Relaxed structures: R-3c AlF3(10-14) on P3121 GeO2(10-11)

2 cells of AlF3(10-14) on 2 of GeO2(10-11), with [1-210] along [1-210]; the film is strained by +2.8% and +2.2% in the plane and −0.9% along its normal. The learned potential PET-MAD placed the film on the substrate, for up to three pairs of terminations. DFT then relaxed up to 6 Å on each side of the interface, with the rest of the substrate held and the rest of the film rigid, and the same atoms of each slab alone.

The interface (32 Al, 96 F, 36 Ge and 72 O atoms), relaxed in r2SCAN+rVV10:
236
Lattice="4.9275 0 0 0 14.1621 0 0 0 53.76" pbc="T T F"
O 1.524 1.927 6.798
O 3.988 9.008 6.798
O 4.482 4.033 7.507
O 2.019 11.114 7.507
Ge 0.605 2.662 7.949
Ge 3.069 9.743 7.949
O 2.32 5.785 8.094
O 4.783 12.866 8.094
Ge 3.925 5.257 8.545
Ge 1.462 12.338 8.545
O 4.749 6.808 8.643
O 2.285 13.889 8.643
Ge 1.492 7.062 8.897
Ge 3.956 14.143 8.897
O 4.391 1.62 8.954
O 1.927 8.701 8.954
O 1.402 3.348 9.434
O 3.866 10.428 9.434
O 3.895 4.797 10.255
O 1.431 11.878 10.255
O 1.803 6.716 10.851
O 4.267 13.797 10.851
Ge 1.156 2.746 11.027
Ge 3.62 9.827 11.027
O 2.004 1.218 11.327
O 4.468 8.299 11.327
Ge 2.807 5.279 11.489
Ge 0.343 12.361 11.489
O 4.503 2.464 11.714
O 2.039 9.545 11.714
Ge 3.618 1 11.916
Ge 1.154 8.081 11.916
O 1.726 4.053 12.059
O 4.19 11.134 12.059
O 3.76 5.784 12.846
O 1.296 12.865 12.846
O 3.76 0.464 13.557
O 1.296 7.545 13.557
O 1.726 2.195 14.344
O 4.19 9.276 14.344
Ge 3.564 5.299 14.519
Ge 1.1 12.38 14.519
O 4.369 3.769 14.809
O 1.905 10.85 14.809
Ge 2.727 0.869 14.904
Ge 0.264 7.95 14.904
O 1.905 5.05 15
O 4.369 12.131 15
Ge 1.1 3.521 15.29
Ge 3.564 10.602 15.29
O 4.19 6.625 15.465
O 1.726 13.706 15.465
O 3.76 1.275 16.252
O 1.296 8.356 16.252
O 1.296 3.035 16.963
O 3.76 10.116 16.963
O 4.19 4.766 17.75
O 1.726 11.847 17.75
Ge 3.564 0.789 17.925
Ge 1.1 7.871 17.925
O 1.905 6.341 18.214
O 4.369 13.422 18.214
Ge 0.264 3.441 18.31
Ge 2.727 10.522 18.31
O 1.905 0.541 18.406
O 4.369 7.622 18.406
Ge 3.564 6.092 18.695
Ge 1.1 13.173 18.695
O 4.19 2.115 18.87
O 1.726 9.196 18.87
O 1.296 3.846 19.657
O 3.76 10.927 19.657
O 3.76 5.607 20.368
O 1.296 12.688 20.368
O 4.239 0.271 21.177
O 1.648 7.349 21.191
Ge 1.145 3.333 21.318
Ge 3.57 10.459 21.335
O 1.965 1.815 21.621
Ge 2.699 6.039 21.671
O 4.384 8.96 21.705
Ge 0.28 13.093 21.741
O 4.425 3.093 21.827
O 1.905 10.211 21.781
Ge 3.615 1.58 22.136
Ge 1.117 8.698 22.169
O 1.778 4.659 22.251
O 4.161 11.808 22.264
O 3.806 6.516 22.907
O 1.107 13.557 23.223
O 3.791 1.067 23.81
O 1.458 8.308 23.852
O 1.731 2.753 24.511
O 4.397 4.42 24.576
Ge 3.589 5.987 24.555
O 4.555 10.132 24.554
O 2.304 11.64 24.717
O 1.882 5.751 24.837
Ge 1.3 13.056 24.878
Ge 1.097 4.237 25.119
Ge 2.881 1.621 25.193
Ge 0.369 8.639 25.184
O 4.148 7.346 25.448
Ge 3.693 11.195 25.619
O 1.939 0.237 25.785
O 4.901 12.524 25.995
O 3.875 2.228 26.453
F 3.31 9.774 26.734
F 1.192 4.085 26.849
O 0.83 8.908 26.816
F 3.553 5.259 26.858
F 2.926 12.13 27.221
F 4.082 0.215 27.986
Al 4.491 9.107 28.049
Al 4.166 2.049 28.145
Al 4.374 12.634 28.133
F 4.051 7.327 28.186
F 4.895 10.941 28.226
Al 4.319 5.547 28.3
F 4.52 3.746 28.568
F 2.67 2.186 29.033
F 0.954 13.027 29.036
F 0.936 5.851 29.077
F 3.041 9.392 29.165
F 0.353 1.696 29.523
F 0.56 8.859 29.515
F 3.405 12.532 29.641
F 3.298 5.429 29.703
F 1.535 10.994 30.534
Al 1.795 2.099 30.591
F 1.466 3.879 30.58
Al 1.927 9.217 30.565
Al 1.879 12.749 30.581
F 2.226 0.355 30.659
Al 1.831 5.676 30.651
F 2.233 7.43 30.677
F 3.295 2.438 31.573
F 0.34 5.982 31.576
F 3.317 9.557 31.627
F 0.392 13.052 31.581
F 0.844 9.021 32.04
F 0.809 1.897 32.055
F 2.812 5.416 32.13
F 2.856 12.518 32.08
F 3.894 0.462 33.077
Al 4.312 2.232 33.079
F 4.729 4.002 33.079
Al 4.311 5.774 33.079
F 3.894 7.543 33.077
Al 4.312 9.313 33.079
F 4.729 11.083 33.079
Al 4.311 12.855 33.079
F 2.852 2.601 34.075
F 0.844 6.143 34.075
F 2.852 9.682 34.075
F 0.844 13.225 34.075
F 0.389 2.008 34.554
F 3.307 5.551 34.554
F 0.389 9.089 34.554
F 3.307 12.632 34.554
F 2.266 0.608 35.55
Al 1.848 2.379 35.55
F 1.43 4.149 35.547
Al 1.848 5.918 35.55
F 2.266 7.689 35.55
Al 1.848 9.46 35.55
F 1.43 11.23 35.547
Al 1.848 12.999 35.55
F 3.308 2.749 36.546
F 0.388 6.287 36.546
F 3.308 9.83 36.546
F 0.388 13.368 36.546
F 0.843 2.156 37.025
F 2.853 5.695 37.025
F 0.843 9.238 37.025
F 2.853 12.776 37.025
F 3.894 0.754 38.018
Al 4.312 2.524 38.021
F 4.729 4.294 38.021
Al 4.311 6.065 38.021
F 3.894 7.835 38.018
Al 4.312 9.605 38.021
F 4.729 11.375 38.021
Al 4.311 13.146 38.021
F 2.852 2.893 39.016
F 0.844 6.435 39.017
F 2.852 9.974 39.016
F 0.844 13.516 39.017
F 0.389 2.3 39.495
F 3.307 5.843 39.495
F 0.389 9.381 39.495
F 3.307 12.924 39.495
F 2.266 0.899 40.491
Al 1.848 2.671 40.491
F 1.43 4.441 40.489
Al 1.848 6.21 40.491
F 2.266 7.98 40.491
Al 1.848 9.752 40.491
F 1.43 11.522 40.489
Al 1.848 13.291 40.491
F 3.318 3.024 41.483
F 0.376 6.55 41.486
F 3.318 10.105 41.483
F 0.376 13.631 41.486
F 0.868 2.451 41.988
F 2.823 5.992 41.996
F 0.868 9.532 41.988
F 2.823 13.073 41.996
F 3.909 1.023 42.955
Al 4.327 2.788 42.964
F 4.734 4.563 42.954
Al 4.296 6.325 42.969
F 3.909 8.104 42.955
Al 4.327 9.869 42.964
F 4.734 11.644 42.954
Al 4.296 13.406 42.969
F 2.901 3.153 43.963
F 0.795 6.704 43.96
F 2.901 10.234 43.963
F 0.795 13.785 43.96
F 0.338 2.559 44.505
F 3.359 6.092 44.51
F 0.338 9.64 44.505
F 3.359 13.173 44.51
F 2.246 1.118 45.249
F 1.456 4.658 45.241
F 2.246 8.199 45.249
F 1.456 11.739 45.241
Al 1.864 2.888 45.374
Al 1.828 6.43 45.372
Al 1.864 9.969 45.374
Al 1.828 13.511 45.372
F 2.367 3.017 46.931
F 1.276 6.56 46.915
F 2.367 10.098 46.931
F 1.276 13.641 46.915

The strained slab of R-3c AlF3(10-14) alone (32 Al and 96 F atoms), relaxed in r2SCAN+rVV10:
128
Lattice="4.9275 0 0 0 14.1621 0 0 0 33.6" pbc="T T F"
F 4.814 1.884 6.683
F 3.685 5.4 6.736
F 4.866 8.957 6.705
F 3.72 12.504 6.72
Al 4.32 2.018 8.236
Al 4.293 5.55 8.247
Al 4.329 9.095 8.242
Al 4.296 12.637 8.245
F 3.923 0.246 8.386
F 4.722 3.785 8.38
F 3.922 7.324 8.375
F 4.709 10.867 8.384
F 2.795 2.358 9.092
F 0.905 5.889 9.091
F 2.797 9.427 9.091
F 0.904 12.968 9.094
F 0.447 1.752 9.632
F 0.444 8.832 9.646
F 3.261 5.288 9.656
F 3.259 12.374 9.652
Al 1.865 2.127 10.636
Al 1.831 5.665 10.639
Al 1.867 9.208 10.639
Al 1.831 12.747 10.641
F 2.245 0.351 10.657
F 1.445 3.891 10.668
F 2.246 7.431 10.66
F 1.445 10.971 10.667
F 3.334 2.46 11.612
F 0.359 5.995 11.611
F 3.339 9.542 11.61
F 0.357 13.079 11.61
F 0.856 1.9 12.12
F 2.837 5.433 12.125
F 0.858 8.98 12.121
F 2.836 12.517 12.128
F 3.893 0.469 13.109
Al 4.312 2.239 13.111
F 4.729 4.009 13.111
Al 4.311 5.78 13.111
F 3.893 7.55 13.109
Al 4.312 9.319 13.111
F 4.729 11.09 13.111
Al 4.311 12.861 13.111
F 2.851 2.607 14.107
F 0.844 6.15 14.107
F 2.851 9.689 14.107
F 0.844 13.231 14.107
F 0.389 2.015 14.586
F 3.307 5.558 14.586
F 0.389 9.096 14.586
F 3.307 12.639 14.586
F 2.265 0.614 15.582
Al 1.847 2.385 15.582
F 1.43 4.155 15.579
Al 1.848 5.925 15.582
F 2.265 7.695 15.582
Al 1.847 9.466 15.582
F 1.43 11.236 15.579
Al 1.848 13.006 15.582
F 3.308 2.755 16.578
F 0.388 6.294 16.578
F 3.308 9.836 16.578
F 0.388 13.375 16.578
F 0.843 2.163 17.057
F 2.852 5.701 17.057
F 0.843 9.244 17.057
F 2.852 12.782 17.057
F 3.893 0.761 18.05
Al 4.312 2.53 18.053
F 4.729 4.301 18.053
Al 4.311 6.072 18.053
F 3.893 7.842 18.05
Al 4.312 9.611 18.053
F 4.729 11.382 18.053
Al 4.311 13.153 18.053
F 2.851 2.899 19.049
F 0.844 6.442 19.049
F 2.851 9.98 19.049
F 0.844 13.523 19.049
F 0.389 2.306 19.527
F 3.307 5.849 19.527
F 0.389 9.387 19.527
F 3.307 12.93 19.527
F 2.265 0.906 20.524
Al 1.847 2.677 20.523
F 1.43 4.447 20.521
Al 1.848 6.217 20.524
F 2.265 7.987 20.524
Al 1.847 9.758 20.523
F 1.43 11.528 20.521
Al 1.848 13.298 20.524
F 3.318 3.031 21.515
F 0.375 6.557 21.518
F 3.318 10.112 21.515
F 0.375 13.638 21.518
F 0.867 2.457 22.02
F 2.822 5.998 22.029
F 0.867 9.538 22.02
F 2.822 13.079 22.029
F 3.909 1.029 22.987
Al 4.327 2.794 22.996
F 4.734 4.569 22.986
Al 4.295 6.331 23.002
F 3.909 8.11 22.987
Al 4.327 9.875 22.996
F 4.734 11.65 22.986
Al 4.295 13.412 23.002
F 2.901 3.159 23.995
F 0.795 6.71 23.992
F 2.901 10.241 23.995
F 0.795 13.791 23.992
F 0.338 2.566 24.537
F 3.359 6.099 24.543
F 0.338 9.647 24.537
F 3.359 13.18 24.543
F 2.245 1.125 25.281
F 1.456 4.664 25.273
F 2.245 8.206 25.281
F 1.456 11.745 25.273
Al 1.863 2.894 25.406
Al 1.828 6.436 25.404
Al 1.863 9.975 25.406
Al 1.828 13.517 25.404
F 1.275 6.566 26.947
F 1.275 13.648 26.947
F 2.367 3.023 26.964
F 2.367 10.105 26.964

The interface (32 Al, 96 F, 36 Ge and 72 O atoms), relaxed in r2SCAN+rVV10:
236
Lattice="4.9275 0 0 0 14.1621 0 0 0 53.76" pbc="T T F"
O 1.524 1.927 6.753
O 3.988 9.008 6.753
O 4.482 4.033 7.462
O 2.019 11.114 7.462
Ge 0.605 2.662 7.904
Ge 3.069 9.743 7.904
O 2.32 5.785 8.049
O 4.783 12.866 8.049
Ge 3.925 5.257 8.5
Ge 1.462 12.338 8.5
O 4.749 6.808 8.598
O 2.285 13.889 8.598
O 4.391 1.62 8.909
Ge 1.492 7.062 8.852
O 1.927 8.701 8.909
Ge 3.956 14.143 8.852
O 1.402 3.348 9.389
O 3.866 10.428 9.389
O 3.895 4.797 10.21
O 1.431 11.878 10.21
O 1.803 6.716 10.806
O 4.267 13.797 10.806
Ge 1.156 2.746 10.982
Ge 3.62 9.827 10.982
O 2.004 1.218 11.282
O 4.468 8.299 11.282
Ge 2.807 5.279 11.444
Ge 0.343 12.361 11.444
O 4.503 2.464 11.669
O 2.039 9.545 11.669
Ge 3.618 1 11.871
Ge 1.154 8.081 11.871
O 1.726 4.053 12.014
O 4.19 11.134 12.014
O 3.76 5.784 12.801
O 1.296 12.865 12.801
O 3.76 0.464 13.512
O 1.296 7.545 13.512
O 1.726 2.195 14.299
O 4.19 9.276 14.299
Ge 3.564 5.299 14.474
Ge 1.1 12.38 14.474
O 4.369 3.769 14.764
O 1.905 10.85 14.764
Ge 2.727 0.869 14.86
Ge 0.264 7.95 14.86
O 1.905 5.05 14.955
O 4.369 12.131 14.955
Ge 1.1 3.521 15.245
Ge 3.564 10.602 15.245
O 4.19 6.625 15.42
O 1.726 13.706 15.42
O 3.76 1.275 16.207
O 1.296 8.356 16.207
O 1.296 3.035 16.918
O 3.76 10.116 16.918
O 4.19 4.766 17.705
O 1.726 11.847 17.705
Ge 3.564 0.789 17.88
Ge 1.1 7.871 17.88
O 1.905 6.341 18.169
O 4.369 13.422 18.169
Ge 0.264 3.441 18.265
Ge 2.727 10.522 18.265
O 1.905 0.541 18.361
O 4.369 7.622 18.361
Ge 3.564 6.092 18.65
Ge 1.1 13.173 18.65
O 4.19 2.115 18.825
O 1.726 9.196 18.825
O 1.296 3.846 19.612
O 3.76 10.927 19.612
O 3.76 5.607 20.323
O 1.296 12.688 20.323
O 4.154 0.272 21.128
O 1.734 7.354 21.184
Ge 1.123 3.348 21.286
Ge 3.609 10.431 21.283
O 4.443 8.921 21.547
O 1.958 1.844 21.554
Ge 0.246 13.117 21.634
Ge 2.743 6.022 21.67
O 4.416 3.091 21.843
O 1.954 10.204 21.768
Ge 3.577 1.577 22.14
Ge 1.147 8.699 22.126
O 1.751 4.688 22.224
O 4.226 11.769 22.23
O 1.269 13.608 22.947
O 3.775 6.48 23.002
O 3.77 1.029 23.803
O 1.388 8.312 23.828
O 4.023 9.753 24.251
O 1.78 2.745 24.365
Ge 1.109 13.094 24.596
Ge 3.632 5.965 24.659
O 1.922 11.555 24.696
O 4.426 4.418 24.848
O 1.978 5.602 25.11
Ge 0.256 8.704 25.111
Ge 3.531 11.158 25.125
Ge 2.788 1.519 25.19
Ge 1.149 4.091 25.199
O 4.446 12.623 25.163
O 1.601 0.267 25.577
O 4.458 7.173 25.6
O 3.605 2.278 26.462
O 0.682 9.61 26.499
F 3.201 10.408 26.738
F 1.059 3.423 26.889
F 3.268 13.591 27.27
F 2.8 6.542 27.427
Al 4.448 2.716 27.954
F 4.146 4.55 27.983
Al 4.611 9.855 27.975
F 4.693 11.703 28.016
F 0.152 0.995 28.134
F 4.684 8.032 28.215
Al 4.22 6.331 28.309
Al 4.54 13.464 28.335
F 3.082 2.468 29.115
F 0.886 6.017 29.142
F 3.213 9.738 29.14
F 1.174 13.201 29.153
F 0.617 3.005 29.414
F 0.767 10.015 29.4
F 3.456 6.489 29.85
F 3.609 13.609 29.812
F 1.649 0.936 30.628
Al 1.992 2.702 30.555
F 2.309 4.467 30.609
F 1.644 8.013 30.57
Al 2.073 9.78 30.573
Al 1.913 6.232 30.655
F 2.392 11.566 30.681
Al 2.039 13.337 30.692
F 3.421 2.401 31.634
F 0.468 5.929 31.625
F 3.456 9.438 31.643
F 0.531 13.004 31.634
F 0.938 2.918 32.027
F 0.955 9.996 32.016
F 2.921 6.448 32.168
F 2.969 13.571 32.182
F 4.872 0.832 33.11
Al 4.454 2.602 33.112
F 4.036 4.373 33.112
Al 4.453 6.144 33.113
F 4.872 7.913 33.11
Al 4.454 9.683 33.112
F 4.036 11.454 33.112
Al 4.453 13.225 33.113
F 2.993 2.232 34.108
F 0.986 5.775 34.108
F 2.993 9.313 34.108
F 0.986 12.856 34.108
F 0.53 2.824 34.587
F 3.449 6.367 34.587
F 0.53 9.906 34.587
F 3.449 13.448 34.587
F 1.572 0.687 35.583
Al 1.989 2.457 35.583
F 2.408 4.227 35.581
Al 1.99 5.997 35.583
F 1.572 7.768 35.583
Al 1.989 9.538 35.583
F 2.408 11.308 35.581
Al 1.99 13.078 35.583
F 3.45 2.088 36.579
F 0.53 5.627 36.579
F 3.45 9.169 36.579
F 0.53 12.708 36.579
F 0.985 2.681 37.058
F 2.994 6.219 37.058
F 0.985 9.762 37.058
F 2.994 13.3 37.058
F 4.872 0.54 38.051
Al 4.454 2.31 38.054
F 4.036 4.082 38.054
Al 4.453 5.852 38.054
F 4.872 7.621 38.051
Al 4.454 9.391 38.054
F 4.036 11.162 38.054
Al 4.453 12.933 38.054
F 2.993 1.94 39.05
F 0.986 5.483 39.05
F 2.993 9.021 39.05
F 0.986 12.564 39.05
F 0.53 2.533 39.529
F 3.449 6.076 39.529
F 0.53 9.614 39.529
F 3.449 13.157 39.529
F 1.572 0.395 40.525
Al 1.989 2.166 40.525
F 2.408 3.935 40.522
Al 1.99 5.705 40.525
F 1.572 7.476 40.525
Al 1.989 9.246 40.525
F 2.408 11.016 40.522
Al 1.99 12.786 40.525
F 3.454 1.824 41.532
F 0.513 5.368 41.517
F 3.454 8.905 41.532
F 0.513 12.449 41.517
F 1.012 2.391 42.029
F 2.968 5.926 42.032
F 1.012 9.472 42.029
F 2.968 13.007 42.032
F 4.86 0.272 42.987
Al 4.471 2.049 43.01
F 4.053 3.815 42.991
Al 4.44 5.59 43.005
F 4.86 7.353 42.987
Al 4.471 9.13 43.01
F 4.053 10.896 42.991
Al 4.44 12.671 43.005
F 3.048 1.663 44.01
F 0.951 5.221 43.983
F 3.048 8.744 44.01
F 0.951 12.302 43.983
F 0.479 2.256 44.558
F 3.506 5.809 44.551
F 0.479 9.337 44.558
F 3.506 12.89 44.551
F 1.62 0.156 45.315
F 2.406 3.702 45.257
F 1.62 7.237 45.315
F 2.406 10.783 45.257
Al 2.01 1.936 45.419
Al 1.971 5.461 45.401
Al 2.01 9.017 45.419
Al 1.971 12.542 45.401
F 1.3 5.272 46.897
F 1.3 12.353 46.897
F 2.552 1.834 46.971
F 2.552 8.915 46.971

The strained slab of R-3c AlF3(10-14) alone (32 Al and 96 F atoms), relaxed in r2SCAN+rVV10:
128
Lattice="4.9275 0 0 0 14.1621 0 0 0 33.6" pbc="T T F"
F 0.075 2.977 6.682
F 3.86 6.519 6.702
F 0.069 10.056 6.687
F 3.861 13.604 6.704
Al 4.467 2.841 8.221
Al 4.435 6.382 8.226
Al 4.465 9.923 8.227
Al 4.433 13.466 8.229
F 4.856 1.072 8.359
F 4.057 4.611 8.363
F 4.849 8.151 8.357
F 4.057 11.695 8.368
F 2.937 2.504 9.074
F 1.043 6.046 9.075
F 2.936 9.586 9.081
F 1.04 13.129 9.076
F 0.585 3.099 9.623
F 3.397 6.643 9.633
F 0.583 10.187 9.629
F 3.398 13.728 9.638
F 1.588 0.963 10.648
Al 2.008 2.728 10.621
F 2.394 4.504 10.645
Al 1.97 6.268 10.623
F 1.585 8.043 10.648
Al 2.004 9.809 10.626
Al 1.97 13.349 10.622
F 2.39 11.584 10.651
F 3.481 2.397 11.593
F 0.497 5.934 11.593
F 3.476 9.475 11.596
F 0.502 13.013 11.597
F 0.997 2.953 12.103
F 2.978 6.489 12.109
F 1 10.041 12.113
F 2.976 13.571 12.108
F 4.871 0.844 13.093
Al 4.454 2.614 13.096
F 4.035 4.385 13.096
Al 4.453 6.155 13.096
F 4.871 7.925 13.093
Al 4.454 9.695 13.096
F 4.035 11.466 13.096
Al 4.453 13.236 13.096
F 2.993 2.244 14.092
F 0.986 5.786 14.091
F 2.993 9.325 14.092
F 0.986 12.867 14.091
F 0.53 2.836 14.57
F 3.448 6.379 14.57
F 0.53 9.917 14.57
F 3.448 13.46 14.57
F 1.572 0.698 15.566
Al 1.989 2.469 15.567
F 2.407 4.238 15.564
Al 1.99 6.008 15.566
F 1.572 7.779 15.566
Al 1.989 9.55 15.567
F 2.407 11.319 15.564
Al 1.99 13.089 15.566
F 3.45 2.1 16.562
F 0.529 5.638 16.562
F 3.45 9.181 16.562
F 0.529 12.719 16.562
F 0.985 2.692 17.041
F 2.994 6.231 17.041
F 0.985 9.774 17.041
F 2.994 13.312 17.041
F 4.871 0.552 18.035
Al 4.454 2.322 18.037
F 4.035 4.093 18.037
Al 4.453 5.863 18.037
F 4.871 7.633 18.035
Al 4.454 9.403 18.037
F 4.035 11.174 18.037
Al 4.453 12.944 18.037
F 2.993 1.952 19.033
F 0.986 5.494 19.033
F 2.993 9.033 19.033
F 0.986 12.575 19.033
F 0.53 2.544 19.512
F 3.448 6.087 19.512
F 0.53 9.625 19.512
F 3.448 13.168 19.512
F 1.572 0.407 20.508
Al 1.989 2.177 20.508
F 2.407 3.946 20.505
Al 1.99 5.716 20.508
F 1.572 7.488 20.508
Al 1.989 9.258 20.508
F 2.407 11.028 20.505
Al 1.99 12.798 20.508
F 3.454 1.835 21.515
F 0.513 5.379 21.5
F 3.454 8.916 21.515
F 0.513 12.46 21.5
F 1.012 2.403 22.013
F 2.968 5.938 22.015
F 1.012 9.484 22.013
F 2.968 13.019 22.015
F 4.86 0.284 22.97
Al 4.47 2.06 22.993
F 4.053 3.826 22.974
Al 4.44 5.601 22.988
F 4.86 7.365 22.97
Al 4.47 9.141 22.993
F 4.053 10.907 22.974
Al 4.44 12.682 22.988
F 3.047 1.674 23.994
F 0.95 5.232 23.967
F 3.047 8.755 23.994
F 0.95 12.313 23.967
F 0.479 2.268 24.541
F 3.505 5.82 24.535
F 0.479 9.349 24.541
F 3.505 12.901 24.535
F 2.406 3.713 25.24
F 2.406 10.794 25.24
F 1.619 0.168 25.298
F 1.619 7.249 25.298
Al 2.01 1.948 25.402
Al 1.971 5.473 25.384
Al 2.01 9.028 25.402
Al 1.971 12.554 25.384
F 1.3 5.284 26.88
F 1.3 12.365 26.88
F 2.551 1.846 26.955
F 2.551 8.927 26.955

The interface (32 Al, 96 F, 36 Ge and 72 O atoms), relaxed in r2SCAN+rVV10:
236
Lattice="4.9275 0 0 0 14.1621 0 0 0 53.76" pbc="T T F"
O 1.524 1.927 6.886
O 3.988 9.008 6.886
O 4.482 4.033 7.595
O 2.019 11.114 7.595
Ge 0.605 2.662 8.037
Ge 3.069 9.743 8.037
O 2.32 5.785 8.182
O 4.783 12.866 8.182
Ge 3.925 5.257 8.633
Ge 1.462 12.338 8.633
O 4.749 6.808 8.731
O 2.285 13.889 8.731
O 4.391 1.62 9.042
Ge 1.492 7.062 8.985
O 1.927 8.701 9.042
Ge 3.956 14.143 8.985
O 1.402 3.348 9.522
O 3.866 10.428 9.522
O 3.895 4.797 10.343
O 1.431 11.878 10.343
O 1.803 6.716 10.939
O 4.267 13.797 10.939
Ge 1.156 2.746 11.115
Ge 3.62 9.827 11.115
O 2.004 1.218 11.415
O 4.468 8.299 11.415
Ge 2.807 5.279 11.577
Ge 0.343 12.361 11.577
O 4.503 2.464 11.802
O 2.039 9.545 11.802
Ge 3.618 1 12.004
Ge 1.154 8.081 12.004
O 1.726 4.053 12.147
O 4.19 11.134 12.147
O 3.76 5.784 12.934
O 1.296 12.865 12.934
O 3.76 0.464 13.645
O 1.296 7.545 13.645
O 1.726 2.195 14.432
O 4.19 9.276 14.432
Ge 3.564 5.299 14.607
Ge 1.1 12.38 14.607
O 4.369 3.769 14.897
O 1.905 10.85 14.897
Ge 2.727 0.869 14.992
Ge 0.264 7.95 14.992
O 1.905 5.05 15.088
O 4.369 12.131 15.088
Ge 1.1 3.521 15.378
Ge 3.564 10.602 15.378
O 4.19 6.625 15.553
O 1.726 13.706 15.553
O 3.76 1.275 16.34
O 1.296 8.356 16.34
O 1.296 3.035 17.051
O 3.76 10.116 17.051
O 4.19 4.766 17.838
O 1.726 11.847 17.838
Ge 3.564 0.789 18.012
Ge 1.1 7.871 18.012
O 1.905 6.341 18.302
O 4.369 13.422 18.302
Ge 0.264 3.441 18.398
Ge 2.727 10.522 18.398
O 1.905 0.541 18.494
O 4.369 7.622 18.494
Ge 3.564 6.092 18.783
Ge 1.1 13.173 18.783
O 4.19 2.115 18.958
O 1.726 9.196 18.958
O 1.296 3.846 19.745
O 3.76 10.927 19.745
O 3.76 5.607 20.456
O 1.296 12.688 20.456
O 1.639 7.286 21.241
O 4.181 0.196 21.368
Ge 1.141 3.277 21.39
Ge 3.604 10.391 21.411
O 1.982 1.761 21.589
O 4.435 8.876 21.6
Ge 2.683 5.998 21.759
Ge 0.306 13.059 21.841
O 4.416 3.032 21.872
O 1.955 10.129 21.907
Ge 1.11 8.625 22.229
Ge 3.578 1.554 22.263
O 1.801 4.593 22.34
O 4.3 11.679 22.381
O 3.632 6.566 23.098
O 1.261 13.596 23.221
O 1.265 8.12 23.913
O 3.655 1.153 23.998
O 1.196 2.387 24.193
O 3.889 9.468 24.343
O 4.312 4.334 24.548
Ge 3.474 5.848 24.673
O 2.179 11.423 24.747
Ge 1.258 12.859 24.799
Ge 0.977 3.883 25.096
O 1.825 5.404 25.058
Ge 2.44 1.576 25.17
Ge 0.154 8.45 25.222
Ge 3.756 10.88 25.346
O 4.564 12.435 25.284
O 4.149 7.033 25.781
O 1.938 14.158 25.916
O 2.414 2.99 26.272
O 0.315 9.85 26.385
F 1.553 7.524 26.463
F 0.124 3.446 26.782
F 4.635 0.469 26.936
F 2.882 10.42 26.926
F 1.094 12.238 27.511
F 1.38 5.251 27.738
Al 1.295 10.424 27.849
Al 1.133 14.073 27.758
Al 1.512 3.331 27.908
Al 1.336 6.989 28.08
F 1.64 1.585 28.155
F 1.575 8.717 28.473
F 2.918 3.71 28.899
F 4.701 7.01 28.853
F 2.619 13.704 28.948
F 4.857 10.446 29.033
F 2.403 10.893 29.196
F 0.193 13.981 29.234
F 0.413 3.353 29.36
F 2.356 6.608 29.455
F 3.515 1.662 30.242
F 3.477 8.725 30.345
Al 3.755 14.02 30.337
Al 3.843 3.425 30.397
Al 3.696 10.546 30.391
F 4.17 5.207 30.509
Al 3.792 6.958 30.464
F 4.059 12.269 30.577
F 2.347 3.675 31.426
F 0.342 7.277 31.405
F 2.364 10.755 31.543
F 0.127 0.217 31.571
F 2.573 13.87 31.695
F 4.859 10.232 31.771
F 4.811 3.153 31.867
F 2.772 6.756 31.92
F 1.71 1.725 32.915
Al 1.292 3.495 32.917
F 0.874 5.265 32.917
Al 1.292 7.036 32.917
F 1.71 8.806 32.915
Al 1.292 10.576 32.917
F 0.874 12.346 32.917
Al 1.292 14.117 32.917
F 4.759 0.325 33.913
F 2.752 3.864 33.913
F 4.759 7.406 33.913
F 2.752 10.945 33.913
F 0.287 3.271 34.392
F 2.296 6.814 34.392
F 0.287 10.352 34.392
F 2.296 13.895 34.392
Al 3.755 0.1 35.388
F 3.338 1.871 35.388
Al 3.756 3.642 35.388
F 4.174 5.412 35.386
Al 3.755 7.181 35.388
F 3.338 8.952 35.388
Al 3.756 10.723 35.388
F 4.174 12.493 35.386
F 0.288 0.469 36.384
F 2.295 4.012 36.384
F 0.288 7.55 36.384
F 2.295 11.093 36.384
F 4.76 3.419 36.863
F 2.751 6.957 36.863
F 4.76 10.5 36.863
F 2.751 14.038 36.863
Al 1.292 0.247 37.859
F 1.71 2.017 37.856
Al 1.292 3.787 37.859
F 0.874 5.557 37.859
Al 1.292 7.328 37.859
F 1.71 9.098 37.856
Al 1.292 10.867 37.859
F 0.874 12.638 37.859
F 4.759 0.617 38.855
F 2.752 4.156 38.855
F 4.759 7.698 38.855
F 2.752 11.237 38.855
F 2.296 0.025 39.334
F 0.287 3.563 39.334
F 2.296 7.106 39.334
F 0.287 10.644 39.334
Al 3.755 0.392 40.33
F 3.338 2.162 40.33
Al 3.756 3.933 40.33
F 4.174 5.703 40.327
Al 3.755 7.473 40.33
F 3.338 9.243 40.33
Al 3.756 11.014 40.33
F 4.174 12.784 40.327
F 0.295 0.737 41.333
F 2.276 4.28 41.325
F 0.295 7.818 41.333
F 2.276 11.361 41.325
F 2.773 0.179 41.831
F 4.744 3.695 41.831
F 2.773 7.26 41.831
F 4.744 10.776 41.831
Al 1.306 0.505 42.806
F 1.714 2.281 42.803
Al 1.282 4.043 42.807
F 0.883 5.821 42.783
Al 1.306 7.587 42.806
F 1.714 9.363 42.803
Al 1.282 11.124 42.807
F 0.883 12.902 42.783
F 4.823 0.882 43.838
F 2.726 4.399 43.792
F 4.823 7.963 43.838
F 2.726 11.48 43.792
F 2.245 0.255 44.338
F 0.343 3.818 44.344
F 2.245 7.336 44.338
F 0.343 10.9 44.344
F 3.378 2.375 45.105
F 4.165 5.912 45.08
F 3.378 9.456 45.105
F 4.165 12.993 45.08
Al 3.748 0.594 45.232
Al 3.746 4.145 45.215
Al 3.748 7.675 45.232
Al 3.746 11.226 45.215
F 4.02 0.65 46.85
F 3.171 4.282 46.758
F 4.02 7.731 46.85
F 3.171 11.363 46.758
